Relaxed surfaces of MnPd7 (Fm-3m)

Miller indices refer to the conventional cell with roughly a = 7.9 Å. A slab's termination, or an adsorbate's site, needn't be the most stable one. Unless it was free, the lattice is the bulk crystal's, which may come from another functional.

A (100) slab (3 Mn and 21 Pd atoms, net moment 19.7 μB), relaxed in r2SCAN with the first 12 atoms held:
24
Lattice="5.5269 0 0 0 5.5269 0 0 0 24.0503" pbc="T T F"
Pd 1.371 1.371 5.941
Pd 4.156 1.371 5.941
Pd 1.371 4.156 5.941
Pd 4.156 4.156 5.941
Mn 0 0 7.8
Pd 2.763 0 7.861
Pd 0 2.763 7.861
Pd 2.763 2.763 7.85
Pd 1.382 1.382 9.798
Pd 4.145 1.382 9.798
Pd 1.382 4.145 9.798
Pd 4.145 4.145 9.798
Pd 2.763 0 11.743
Pd 0 2.763 11.743
Mn 2.763 2.763 11.737
Pd 0 0 11.759
Pd 1.387 1.387 13.698
Pd 4.14 1.387 13.698
Pd 1.387 4.14 13.698
Pd 4.14 4.14 13.698
Mn 0 0 15.556
Pd 2.763 0 15.646
Pd 0 2.763 15.646
Pd 2.763 2.763 15.645

A (100) slab with S added as an adsorbate (6 Mn, 42 Pd and 1 S atoms, net moment 38.2 μB), relaxed in r2SCAN with the first 24 atoms held:
49
Lattice="5.5269 5.5269 0 -5.5269 5.5269 0 0 0 24.0503" pbc="T T F"
Pd -2.763 2.763 5.904
Pd 0 2.763 5.9
Pd 2.763 2.763 5.904
Pd -2.763 5.527 5.9
Pd 2.763 5.527 5.9
Pd 0 8.29 5.9
Mn 0 0 5.988
Mn 0 5.527 5.988
Pd -1.386 1.386 7.848
Pd 1.386 1.386 7.848
Pd -4.14 4.14 7.848
Pd -1.386 4.14 7.848
Pd 1.386 4.14 7.848
Pd 4.14 4.14 7.848
Pd -1.386 6.913 7.848
Pd 1.386 6.913 7.848
Pd 0 0 9.798
Mn -2.763 2.763 9.798
Pd 0 2.763 9.798
Mn 2.763 2.763 9.798
Pd -2.763 5.527 9.798
Pd 0 5.527 9.798
Pd 2.763 5.527 9.798
Pd 0 8.29 9.798
Pd -1.379 1.378 11.741
Pd 1.379 1.378 11.741
Pd -4.148 4.148 11.741
Pd -1.386 4.14 11.743
Pd 1.386 4.14 11.743
Pd 4.148 4.148 11.741
Pd -1.386 6.913 11.743
Pd 1.386 6.913 11.743
Mn 0 -0.001 13.709
Pd -2.763 2.763 13.709
Pd 0 2.768 13.694
Pd 2.763 2.763 13.709
Pd -2.758 5.526 13.694
Mn 0 5.526 13.726
Pd 2.758 5.526 13.694
Pd 0 8.284 13.694
Pd -1.359 4.166 15.608
Pd 1.359 4.166 15.608
Pd -1.36 6.885 15.609
Pd 1.36 6.885 15.609
Pd -1.406 1.405 15.661
Pd 1.406 1.405 15.661
Pd -4.12 4.119 15.66
Pd 4.12 4.119 15.66
S 0 11.052 16.825
